Relaxed structures from a DFT study of an O vacancy holding one H in amorphous In-Ga-Zn oxide (In:Ga:Zn = 2:1:1)

They can include metastable forms and reference structures, such as a clean host or a free molecule. Learned potentials proposed many of the starting structures, and made any amorphous part.

A periodic cell (Ga18HIn36O98Zn18, charge +1), relaxed in HSE06:
171
Lattice="13.1053 0 0 0 13.1053 0 0 0 13.1053" pbc="T T T"
O 4.84 11.413 0.086
O 2.212 2.177 0.27
O 2.525 5.725 0.256
O 9.021 4.405 0.394
O 10.561 6.798 0.431
In 8.601 0.025 0.527
In 11.149 4.675 0.452
In 2.734 11.098 0.459
Zn 11.801 11.561 0.46
O 6.503 0.491 0.581
O 12.412 1.254 0.58
Ga 1.066 0.755 0.694
In 4.551 5.581 0.741
In 8.215 6.367 0.788
Ga 9.02 9.839 0.886
O 7.821 8.414 1.016
In 5.759 2.38 1.076
O 1.831 9.373 1.233
In 1.1 6.935 1.327
O 12.81 5.386 1.526
O 4.841 8.582 1.528
O 10.351 12.454 1.502
O 6.341 5.842 1.778
O 8.943 1.616 1.959
In 5.419 12.2 2.037
In 10.998 1.338 2.103
O 12.637 11.209 2.115
O 4.429 1.302 2.3
In 2.692 2.586 2.317
O 10.948 3.498 2.336
O 12.674 8.106 2.365
Ga 0.429 9.704 2.4
O 3.546 11.228 2.438
O 1.58 0.416 2.456
In 8.882 3.849 2.548
O 3.99 4.29 2.48
O 9.854 9.633 2.515
O 6.902 10.768 2.479
O 6.907 3.093 2.578
In 10.672 7.704 2.585
In 6.552 8.732 2.739
O 9.275 6.086 2.751
O 2.438 7.143 2.865
In 3.27 9.032 2.905
O 0.733 2.933 2.973
In 12.604 4.465 3.343
In 10.892 11.355 3.317
Zn 7.764 1.314 3.465
In 5.937 4.653 3.599
O 6.32 0.124 3.675
Zn 3.131 5.603 3.675
Zn 2.313 12.084 3.71
O 11.632 0.561 3.905
O 1.494 9.926 3.95
Zn 7.545 11.597 4.122
In 0.484 1.2 4.159
Ga 4.731 1.219 4.219
O 4.787 9.104 4.333
O 2.922 2.134 4.429
O 6.985 7.611 4.397
O 9.328 12.065 4.406
O 7.871 4.561 4.559
O 4.743 5.858 4.732
O 10.357 7.832 4.734
In 8.666 6.498 4.845
O 8.872 1.887 4.908
O 3.941 12.726 4.864
O 1.825 5.045 5.037
O 11.901 10.38 4.984
O 5.615 2.617 5.15
O 11.758 5.078 5.056
Zn 10.119 0.486 5.275
Ga 5.191 7.543 5.327
Ga 0.345 9.417 5.329
O 1.127 12.661 5.301
Zn 4.712 10.839 5.373
Ga 2.092 3.295 5.595
O 0.407 7.569 5.683
O 6.589 10.926 5.651
O 0.357 2.617 5.759
Zn 10.411 9.488 5.889
In 7.655 3.01 6.061
Ga 1.922 6.491 6.19
O 3.215 7.759 6.218
In 11.58 6.848 6.276
In 12.097 3.814 6.676
In 2.813 12.853 6.684
O 9.568 6.207 6.755
O 3.481 10.901 6.832
In 12.873 12.172 6.936
O 11.03 0.146 6.98
Zn 4.827 2.477 6.995
O 5.887 7.318 6.991
O 0.668 10.228 6.975
O 9.369 10.597 6.991
O 2.938 2.979 7.14
Ga 7.587 10.73 7.084
O 10.093 3.345 7.211
O 11.135 8.507 7.523
In 2.471 9.234 7.504
O 6.754 1.911 7.632
O 7.501 4.486 7.681
Zn 5.899 5.644 7.836
O 1.155 0.375 7.894
O 4.319 0.608 7.882
O 2.132 5.51 7.895
O 12.336 5.551 7.903
Ga 9.27 4.875 7.957
Zn 6.154 0.143 8.057
Zn 10.663 1.747 8.125
O 7.573 12.098 8.322
O 4.962 4.038 8.435
Zn 5.272 8.39 8.427
O 6.916 9.514 8.408
O 0.968 8.018 8.466
H 7.572 8.786 8.498
In 10.018 11.939 8.502
O 12.391 2.792 8.635
Ga 3.087 4.021 8.708
O 12.1 11.419 8.836
Ga 0.754 6.278 8.864
In 12.522 9.333 8.894
Ga 0.749 1.722 9.072
Zn 6.666 3.221 9.087
In 9.612 7.945 9.099
O 3.749 9.231 9.133
O 9.9 0.737 9.525
Zn 3.385 0.632 9.607
O 5.584 6.743 9.642
O 2.326 2.493 9.708
O 9.784 4.952 9.724
In 11.734 4.378 9.945
O 9.322 10.556 9.941
O 2.461 12.05 9.988
O 11.393 8.055 10.223
Ga 3.651 10.696 10.197
In 7.289 10.893 10.205
O 5.274 11.502 10.323
O 0.318 5.396 10.403
O 0.095 0.941 10.59
O 7.757 2.89 10.585
O 3.323 4.706 10.571
O 2.453 7.205 10.644
Ga 8.551 1.24 10.683
Ga 4.074 6.404 10.695
O 0.575 9.886 10.667
In 0.437 11.975 10.722
O 7.422 12.948 10.969
O 4.387 1.268 11.138
Ga 6.694 7.268 11.079
O 6.6 9.103 11.284
Zn 8.63 4.409 11.426
Ga 1.687 8.664 11.427
Zn 10.075 11.019 11.595
Zn 1.587 5.723 11.735
In 11.548 1.303 11.776
In 3.308 2.908 11.75
O 11.455 3.518 11.822
O 7.907 6.194 11.794
O 11.649 12.168 11.769
O 3.206 9.752 11.86
In 5.57 12.919 11.87
O 9.544 1.244 12.239
O 5.062 6.969 12.191
In 11.58 8.038 12.233
O 0.511 7.655 12.505
In 5.177 9.233 12.759
O 1.328 12.33 12.794
O 4.904 3.682 12.9
O 8.443 11.183 12.871
O 10.701 9.74 12.979

A periodic cell (Ga18HIn36O98Zn18, charge +1), relaxed in r2SCAN:
171
Lattice="13.1053 0 0 0 13.1053 0 0 0 13.1053" pbc="T T T"
O 4.863 11.395 0.07
O 2.245 2.167 0.232
O 2.505 5.739 0.282
O 9.03 4.334 0.44
In 2.748 11.106 0.444
Zn 11.832 11.582 0.443
In 8.602 0.008 0.461
O 12.428 1.21 0.539
In 11.146 4.649 0.536
O 10.549 6.784 0.461
O 6.511 0.47 0.574
Ga 1.092 0.751 0.647
In 4.552 5.633 0.749
In 8.232 6.296 0.825
O 7.889 8.366 1.043
Ga 9.006 9.855 0.971
In 5.821 2.382 1.076
O 1.813 9.387 1.219
In 1.076 6.959 1.348
O 4.764 8.546 1.487
O 10.351 12.449 1.462
O 12.765 5.441 1.644
O 8.927 1.58 1.948
O 6.299 6.035 1.864
In 5.469 12.158 2.033
In 11.016 1.337 2.05
O 12.643 11.283 2.123
O 4.46 1.313 2.296
In 2.717 2.589 2.286
O 1.623 0.399 2.405
O 10.974 3.465 2.42
O 12.661 8.166 2.376
Ga 0.417 9.762 2.38
O 3.569 11.225 2.43
O 6.892 3.221 2.547
O 3.97 4.327 2.479
O 6.928 10.667 2.475
In 10.674 7.707 2.584
O 9.847 9.668 2.617
In 8.9 3.698 2.738
In 6.5 8.584 2.668
O 9.308 6.051 2.772
O 0.72 2.92 2.886
O 2.381 7.171 2.922
In 3.25 9.049 2.913
In 10.879 11.437 3.334
Zn 8.044 0.887 3.517
In 12.647 4.459 3.456
In 5.901 4.684 3.617
O 6.346 0.078 3.688
Zn 3.096 5.614 3.662
Zn 2.342 12.087 3.696
O 11.641 0.526 3.877
O 1.487 9.979 3.94
In 0.513 1.193 4.098
Ga 4.788 1.2 4.194
Zn 7.528 11.402 4.167
O 9.193 12.337 4.227
O 4.775 9.114 4.333
O 2.896 2.125 4.412
O 6.951 7.637 4.433
O 7.832 4.602 4.631
O 8.973 2.066 4.761
O 4.681 5.859 4.769
In 8.632 6.521 4.754
O 10.337 7.816 4.795
O 3.956 12.726 4.856
O 1.735 5.048 4.999
O 11.889 10.47 5.033
O 5.601 2.621 5.148
O 11.656 5.114 5.119
Zn 10.177 0.621 5.268
Ga 0.355 9.465 5.321
O 1.132 12.657 5.263
Ga 5.133 7.557 5.362
Zn 4.708 10.836 5.381
Ga 2.07 3.295 5.567
O 0.395 7.601 5.632
O 0.297 2.667 5.665
O 6.576 10.919 5.725
Zn 10.394 9.502 5.882
In 7.64 2.992 6.032
Ga 1.9 6.503 6.158
O 3.196 7.766 6.185
In 11.622 6.895 6.325
In 12.098 3.836 6.717
In 2.808 12.867 6.674
O 9.366 10.73 6.842
O 3.483 10.91 6.846
O 9.444 6.191 6.858
In 12.844 12.167 6.876
O 11.019 0.218 6.952
Zn 4.803 2.456 6.97
O 5.892 7.305 6.993
O 0.679 10.227 6.983
O 2.89 2.951 7.121
O 10.064 3.358 7.227
Ga 7.578 10.643 7.169
H 9.074 6.962 7.339
O 11.015 8.524 7.544
In 2.507 9.222 7.535
O 6.788 1.884 7.605
O 7.463 4.47 7.728
O 1.126 0.391 7.847
Zn 5.851 5.638 7.839
O 4.353 0.613 7.859
O 2.114 5.5 7.861
O 12.305 5.586 7.941
Zn 6.182 0.103 8.006
Ga 9.208 4.753 8.121
Zn 10.683 1.77 8.152
O 7.659 12.14 8.328
O 4.937 3.999 8.396
O 0.927 8.008 8.403
Zn 5.506 8.47 8.463
O 7.094 9.501 8.509
In 9.983 11.976 8.461
O 12.405 2.81 8.643
Ga 3.068 4.008 8.689
O 12.069 11.443 8.79
Ga 0.781 6.284 8.886
In 12.489 9.344 8.873
Ga 0.769 1.718 9.056
Zn 6.608 3.175 9.09
O 3.842 9.183 9.129
In 9.427 8.281 9.285
Zn 3.428 0.625 9.595
O 9.954 0.753 9.563
O 5.611 6.718 9.628
O 2.35 2.479 9.697
O 9.76 4.821 9.845
O 9.377 10.491 9.922
O 2.475 12.051 9.924
In 11.75 4.373 10.021
Ga 3.662 10.683 10.148
In 7.28 10.844 10.174
O 11.325 8.168 10.263
O 5.271 11.525 10.29
O 0.345 5.394 10.418
O 3.323 4.726 10.54
O 0.113 0.94 10.574
O 7.689 2.844 10.595
Ga 4.065 6.439 10.636
O 2.416 7.204 10.595
O 0.596 9.885 10.606
Ga 8.544 1.225 10.672
In 0.441 11.971 10.68
O 7.498 12.879 11.025
O 4.461 1.304 11.084
Ga 6.71 7.225 11.085
O 6.638 9.068 11.31
Ga 1.676 8.666 11.419
Zn 8.596 4.303 11.535
Zn 10.078 10.956 11.62
In 11.539 1.287 11.734
In 3.358 2.93 11.733
O 11.634 12.143 11.737
Zn 1.607 5.715 11.753
O 7.857 6.1 11.841
O 3.193 9.758 11.829
O 11.532 3.503 11.896
In 5.59 12.913 11.854
O 9.536 1.313 12.238
O 5.029 6.977 12.164
In 11.565 8.041 12.268
O 0.507 7.652 12.5
In 5.155 9.217 12.723
O 1.33 12.318 12.745
O 4.931 3.718 12.917
O 8.44 11.134 12.874
O 10.717 9.749 13.066

A periodic cell (Ga18HIn36O98Zn18, charge +1), relaxed in HSE06:
171
Lattice="13.1053 0 0 0 13.1053 0 0 0 13.1053" pbc="T T T"
O 4.855 11.4 0.082
O 2.231 2.183 0.262
O 2.501 5.735 0.267
O 9.03 4.364 0.421
O 10.563 6.788 0.435
In 8.61 0.023 0.485
In 11.144 4.667 0.505
In 2.753 11.108 0.456
Zn 11.801 11.556 0.457
O 6.515 0.47 0.579
O 12.431 1.231 0.568
Ga 1.091 0.759 0.68
In 4.54 5.593 0.72
In 8.225 6.324 0.796
Ga 9.019 9.852 0.95
In 5.789 2.358 1.085
O 7.891 8.377 1.051
O 1.821 9.404 1.228
In 1.078 6.943 1.338
O 4.79 8.592 1.495
O 10.358 12.47 1.48
O 12.772 5.42 1.609
O 6.295 5.999 1.8
O 8.939 1.591 1.962
In 5.467 12.15 2.035
In 11.021 1.339 2.076
O 12.63 11.25 2.124
O 4.437 1.316 2.301
In 2.704 2.599 2.313
O 1.599 0.417 2.442
O 10.95 3.477 2.384
O 12.66 8.147 2.357
Ga 0.419 9.742 2.388
O 3.568 11.236 2.435
O 6.879 3.218 2.521
O 3.962 4.329 2.467
O 6.918 10.684 2.494
In 8.874 3.727 2.624
In 10.673 7.718 2.576
O 9.859 9.664 2.589
O 9.306 6.069 2.733
In 6.509 8.627 2.672
O 0.722 2.936 2.946
O 2.397 7.173 2.885
In 3.254 9.05 2.905
In 10.88 11.422 3.329
In 12.602 4.456 3.41
Zn 8.049 0.91 3.541
In 5.914 4.717 3.557
O 6.342 0.094 3.661
Zn 3.099 5.624 3.663
Zn 2.341 12.101 3.704
O 11.648 0.55 3.889
O 1.487 9.964 3.939
In 0.51 1.203 4.141
Ga 4.781 1.201 4.192
Zn 7.524 11.435 4.176
O 9.211 12.324 4.217
O 4.768 9.102 4.332
O 2.901 2.133 4.423
O 6.961 7.627 4.397
O 7.839 4.593 4.574
O 4.71 5.87 4.726
In 8.634 6.506 4.719
O 8.947 2.012 4.846
O 10.331 7.785 4.775
O 3.956 12.733 4.863
O 1.788 5.053 5.031
O 11.873 10.402 4.974
O 11.706 5.102 5.106
O 5.59 2.608 5.152
Zn 10.182 0.588 5.287
Ga 5.147 7.55 5.349
Ga 0.35 9.461 5.317
O 1.129 12.669 5.296
Zn 4.707 10.825 5.388
Ga 2.087 3.3 5.584
O 0.331 2.65 5.721
O 0.412 7.601 5.652
O 6.574 10.932 5.724
Zn 10.408 9.483 5.896
In 7.595 3.001 5.998
Ga 1.914 6.499 6.184
O 3.204 7.761 6.212
In 11.634 6.886 6.294
In 12.129 3.838 6.717
In 2.82 12.86 6.676
O 9.45 6.181 6.826
O 3.454 10.902 6.826
O 9.359 10.705 6.852
In 12.881 12.182 6.941
O 11.05 0.19 6.964
Zn 4.798 2.459 6.986
O 5.89 7.301 6.981
O 0.665 10.231 6.973
O 2.907 2.974 7.141
O 10.128 3.361 7.237
Ga 7.571 10.642 7.166
H 9.1 6.952 7.308
O 11.047 8.497 7.527
In 2.487 9.224 7.529
O 6.764 1.902 7.591
O 7.488 4.46 7.699
O 1.161 0.391 7.88
O 4.346 0.596 7.868
O 2.11 5.507 7.892
Zn 5.882 5.644 7.852
O 12.317 5.587 7.909
Zn 6.193 0.117 7.981
Ga 9.235 4.746 8.088
Zn 10.708 1.755 8.151
O 7.659 12.144 8.307
O 4.947 4.019 8.422
O 0.926 8.022 8.431
Zn 5.47 8.464 8.447
O 7.018 9.539 8.497
In 9.978 11.957 8.456
O 12.427 2.811 8.661
Ga 3.078 4.017 8.708
O 12.059 11.423 8.797
Ga 0.754 6.291 8.876
In 12.478 9.34 8.88
Ga 0.779 1.716 9.083
Zn 6.63 3.179 9.077
O 3.812 9.202 9.118
In 9.422 8.242 9.303
O 9.924 0.736 9.528
Zn 3.433 0.609 9.608
O 5.595 6.729 9.635
O 2.353 2.483 9.718
O 9.779 4.818 9.816
O 9.349 10.505 9.923
In 11.752 4.349 10.021
O 2.466 12.045 9.956
In 7.259 10.847 10.146
Ga 3.653 10.68 10.159
O 11.319 8.199 10.273
O 5.26 11.512 10.321
O 0.296 5.436 10.42
O 0.097 0.927 10.582
O 7.711 2.836 10.582
O 3.312 4.72 10.567
Ga 4.061 6.431 10.649
O 2.424 7.21 10.612
O 0.592 9.891 10.62
Ga 8.548 1.206 10.665
In 0.451 11.968 10.724
O 7.475 12.879 11.004
O 4.429 1.269 11.13
Ga 6.695 7.244 11.08
O 6.626 9.077 11.326
Ga 1.676 8.671 11.419
Zn 8.583 4.327 11.496
Zn 10.068 10.977 11.607
In 3.345 2.906 11.747
Zn 1.603 5.72 11.733
In 11.554 1.281 11.773
O 7.849 6.12 11.826
O 3.192 9.758 11.841
O 11.645 12.146 11.756
O 11.529 3.498 11.894
In 5.596 12.901 11.865
O 9.546 1.274 12.225
O 5.025 6.972 12.169
In 11.579 8.05 12.261
O 0.509 7.674 12.513
In 5.142 9.222 12.722
O 1.351 12.336 12.775
O 4.919 3.683 12.916
O 8.459 11.164 12.9
O 10.709 9.746 13.041

A periodic cell (Ga18HIn36O98Zn18, charge +1), relaxed in r2SCAN:
171
Lattice="13.1053 0 0 0 13.1053 0 0 0 13.1053" pbc="T T T"
O 4.831 11.427 0.088
O 2.261 2.102 0.158
O 9.026 4.293 0.165
O 2.4 5.688 0.214
O 10.54 6.717 0.364
In 8.499 12.954 0.448
In 2.72 11.094 0.457
Zn 11.949 11.765 0.469
O 6.433 0.536 0.55
Ga 1.084 0.739 0.618
O 12.368 1.001 0.596
In 11.039 4.585 0.596
In 4.459 5.511 0.653
In 8.273 6.198 0.735
Ga 9.152 9.703 0.889
O 7.926 8.311 1.082
In 6.069 2.549 1.221
O 1.78 9.341 1.19
In 1.001 6.904 1.345
O 10.312 12.344 1.447
O 4.836 8.601 1.508
O 6.303 5.889 1.558
O 12.694 5.395 1.689
O 8.721 1.358 1.884
In 10.775 1.328 1.986
O 12.664 11.246 2.14
In 5.408 12.311 2.063
In 2.793 2.552 2.202
O 1.676 0.337 2.344
O 4.575 1.377 2.32
O 3.975 4.298 2.371
Ga 0.378 9.686 2.374
O 3.556 11.196 2.426
O 10.947 3.397 2.497
O 12.616 8.092 2.471
O 9.877 9.596 2.6
O 0.776 2.832 2.74
O 9.334 5.963 2.657
In 10.6 7.607 2.674
In 6.576 8.761 2.675
O 6.804 10.828 2.707
O 7.104 3.385 2.814
O 2.434 7.113 2.848
In 3.265 9.02 2.889
In 10.856 11.407 3.294
Zn 7.735 1.583 3.474
In 12.754 4.345 3.458
In 6.244 5.155 3.54
Zn 3.121 5.513 3.582
O 6.397 0.247 3.745
Zn 2.305 12.023 3.679
O 11.537 0.534 3.802
In 9.446 4.2 3.774
In 0.433 1.126 3.935
O 1.487 9.899 3.927
O 6.728 7.289 4.121
Ga 4.751 1.253 4.25
Zn 7.491 11.77 4.285
O 2.93 2.134 4.363
O 4.782 9.113 4.395
O 9.335 12.019 4.598
O 9.012 2.256 4.838
O 4.645 5.73 4.755
O 3.94 12.709 4.792
O 1.659 5.005 4.898
O 10.11 7.771 4.878
O 11.365 4.952 4.957
O 11.941 10.485 5.014
O 7.912 4.939 5.093
Zn 10.086 0.598 5.202
O 1.079 12.664 5.191
O 5.632 2.524 5.315
Ga 4.942 7.462 5.323
Ga 0.352 9.399 5.323
Zn 4.766 10.873 5.333
O 0.205 2.731 5.446
Ga 2.035 3.251 5.498
O 0.326 7.519 5.562
In 8.115 7.095 5.678
Zn 10.397 9.573 5.733
H 7.825 9.037 5.942
O 6.507 11.433 6.028
Ga 1.812 6.442 6.099
In 7.571 3.069 6.193
In 11.474 6.834 6.224
O 3.175 7.661 6.172
In 2.767 12.805 6.613
In 12.034 3.779 6.664
O 3.491 10.865 6.77
In 12.773 12.138 6.803
O 10.935 0.242 6.948
O 6.019 7.184 6.851
Zn 4.713 2.349 7.005
O 0.735 10.218 6.952
O 2.776 2.886 7.086
Ga 7.645 10.429 7.094
O 9.494 10.417 7.178
O 10.011 3.493 7.269
O 11.287 8.596 7.339
O 9.319 6.665 7.455
In 2.565 9.192 7.501
Zn 6.294 13.004 7.537
O 4.385 0.507 7.738
O 6.952 1.728 7.669
O 12.336 5.578 7.705
O 1.087 0.341 7.777
O 2.091 5.446 7.802
O 7.453 4.459 7.923
Zn 5.814 5.536 7.868
Zn 10.538 1.819 8.114
Ga 9.199 4.95 8.194
O 0.997 7.969 8.338
O 4.894 3.876 8.369
Zn 5.652 8.36 8.443
O 7.672 11.92 8.361
In 9.962 12.01 8.524
O 12.392 2.774 8.585
O 7.407 9.173 8.56
Ga 3.01 3.941 8.655
In 9.586 8.602 8.678
Ga 0.712 6.242 8.763
In 12.598 9.348 8.802
O 12.079 11.436 8.753
Ga 0.755 1.658 9.004
O 3.989 9.145 9.035
Zn 6.566 2.999 9.119
Zn 3.485 0.525 9.479
O 9.936 0.787 9.58
O 5.539 6.663 9.585
O 2.336 2.408 9.65
O 2.504 11.957 9.843
O 9.828 4.78 9.891
O 11.17 8.145 10.026
O 9.415 10.456 9.964
In 11.758 4.187 10.106
Ga 3.707 10.603 10.127
In 7.324 10.79 10.208
O 0.239 5.425 10.319
O 5.308 11.428 10.353
O 0.105 0.897 10.532
O 3.271 4.679 10.499
O 7.647 2.779 10.637
Ga 3.965 6.409 10.586
O 2.347 7.204 10.574
O 0.568 9.834 10.595
In 0.464 11.934 10.633
Ga 8.538 1.194 10.747
O 4.508 1.276 10.917
Ga 6.548 7.171 11.146
O 7.533 12.81 11.111
O 6.553 9.016 11.274
Zn 8.567 4.322 11.41
Ga 1.629 8.636 11.474
Zn 10.15 10.895 11.648
In 11.548 1.213 11.742
In 3.413 2.849 11.679
Zn 1.49 5.701 11.694
O 7.9 6.192 11.678
O 11.675 12.09 11.716
O 3.172 9.728 11.811
In 5.577 12.929 11.839
O 11.687 3.381 11.989
O 4.909 6.939 12.13
In 11.45 7.902 12.054
O 9.565 1.183 12.29
O 0.407 7.603 12.468
In 5.14 9.273 12.735
O 1.316 12.291 12.708
O 4.979 3.599 12.903
O 8.438 10.981 12.865
O 10.763 9.609 12.983

A periodic cell (Ga18HIn36O98Zn18, charge +1), relaxed in HSE06:
171
Lattice="13.1053 0 0 0 13.1053 0 0 0 13.1053" pbc="T T T"
O 9.057 4.331 0.146
O 4.821 11.423 0.093
O 2.232 2.095 0.181
O 2.407 5.729 0.187
O 10.557 6.745 0.357
In 2.721 11.083 0.466
Zn 11.874 11.627 0.471
In 8.522 12.991 0.481
O 6.439 0.532 0.566
O 12.375 1.061 0.622
In 11.043 4.604 0.602
In 4.451 5.491 0.636
Ga 1.068 0.718 0.651
In 8.287 6.206 0.725
Ga 9.159 9.723 0.898
O 7.96 8.313 1.1
In 5.948 2.524 1.216
O 1.785 9.344 1.203
In 1.011 6.91 1.326
O 6.3 5.9 1.527
O 4.851 8.633 1.498
O 10.327 12.353 1.474
O 12.729 5.379 1.65
O 8.784 1.387 1.885
In 10.817 1.333 2.018
O 12.656 11.21 2.14
In 5.407 12.294 2.063
In 2.756 2.534 2.221
O 4.519 1.33 2.312
O 3.913 4.279 2.317
O 1.637 0.343 2.385
Ga 0.384 9.664 2.395
O 3.553 11.195 2.424
O 10.965 3.417 2.508
O 12.617 8.072 2.457
O 9.377 5.949 2.644
O 9.901 9.601 2.594
In 10.598 7.62 2.671
In 6.58 8.763 2.662
O 6.787 10.819 2.72
O 0.773 2.833 2.813
O 6.974 3.358 2.775
O 2.438 7.116 2.826
In 3.27 9.013 2.878
In 10.869 11.41 3.307
Zn 7.732 1.634 3.426
In 12.762 4.371 3.426
In 6.301 5.19 3.501
Zn 3.131 5.509 3.56
O 6.403 0.264 3.708
Zn 2.308 12.033 3.683
O 11.553 0.545 3.824
In 9.541 4.239 3.841
O 1.492 9.888 3.932
In 0.433 1.133 3.996
O 6.771 7.305 4.103
Ga 4.75 1.244 4.239
Zn 7.493 11.789 4.274
O 2.939 2.136 4.374
O 4.768 9.089 4.389
O 9.341 12.029 4.584
O 4.681 5.744 4.685
O 9.004 2.281 4.828
O 3.942 12.707 4.801
O 1.685 5.005 4.904
O 10.124 7.746 4.879
O 11.412 4.951 4.95
O 11.931 10.441 4.984
O 7.929 4.939 5.056
Zn 10.085 0.605 5.2
O 1.077 12.663 5.226
O 5.619 2.499 5.321
Ga 4.939 7.451 5.317
Ga 0.354 9.409 5.327
Zn 4.761 10.853 5.331
O 0.238 2.71 5.517
Ga 2.051 3.253 5.508
O 0.342 7.528 5.58
In 8.123 7.102 5.678
Zn 10.398 9.562 5.74
H 7.85 9.018 5.939
O 6.508 11.41 6.01
In 7.537 3.067 6.148
Ga 1.817 6.433 6.106
In 11.496 6.852 6.221
O 3.183 7.642 6.192
In 2.775 12.79 6.617
In 12.077 3.793 6.682
O 3.46 10.847 6.743
O 6.014 7.174 6.838
O 10.956 0.234 6.939
In 12.797 12.158 6.853
Zn 4.714 2.343 7.022
O 0.721 10.221 6.957
O 2.797 2.911 7.095
Ga 7.64 10.429 7.092
O 9.484 10.411 7.179
O 10.067 3.506 7.256
O 11.276 8.589 7.356
O 9.307 6.667 7.454
In 2.549 9.182 7.496
Zn 6.29 13.007 7.516
O 6.94 1.734 7.634
O 4.374 0.492 7.748
O 12.361 5.598 7.672
O 1.112 0.346 7.801
O 2.087 5.451 7.814
O 7.477 4.447 7.876
Zn 5.838 5.533 7.886
Zn 10.561 1.816 8.103
Ga 9.221 4.942 8.167
O 7.652 11.911 8.342
O 4.906 3.88 8.387
O 0.986 7.987 8.361
Zn 5.64 8.347 8.435
O 7.397 9.171 8.549
In 9.955 12.005 8.506
O 12.402 2.783 8.611
Ga 3.021 3.943 8.666
In 9.576 8.611 8.676
O 12.058 11.428 8.749
Ga 0.711 6.253 8.762
In 12.584 9.358 8.811
Ga 0.754 1.655 9.027
O 3.979 9.166 9.013
Zn 6.606 2.999 9.092
Zn 3.483 0.508 9.495
O 9.882 0.769 9.517
O 5.532 6.666 9.594
O 2.333 2.409 9.663
O 9.839 4.775 9.867
O 2.49 11.944 9.861
O 11.142 8.191 10.045
O 9.381 10.471 9.954
In 11.754 4.176 10.128
Ga 3.696 10.598 10.129
In 7.297 10.795 10.175
O 0.208 5.443 10.31
O 5.295 11.412 10.377
O 0.086 0.882 10.539
O 3.258 4.669 10.509
O 7.669 2.772 10.62
Ga 3.962 6.391 10.597
O 2.354 7.205 10.564
O 0.564 9.843 10.595
Ga 8.533 1.171 10.726
In 0.472 11.933 10.681
O 4.453 1.228 10.982
O 7.506 12.803 11.083
Ga 6.537 7.177 11.155
O 6.548 9.02 11.287
Zn 8.572 4.33 11.397
Ga 1.627 8.634 11.453
Zn 10.109 10.935 11.632
In 3.372 2.823 11.688
Zn 1.479 5.713 11.675
O 7.889 6.201 11.68
O 11.681 12.09 11.736
In 11.569 1.21 11.794
O 3.166 9.72 11.811
In 5.585 12.913 11.857
O 11.678 3.382 11.998
O 4.905 6.929 12.13
In 11.451 7.934 12.059
O 9.574 1.136 12.249
O 0.402 7.625 12.46
In 5.126 9.284 12.723
O 1.334 12.29 12.732
O 4.941 3.589 12.877
O 8.453 11.023 12.906
O 10.769 9.651 12.975
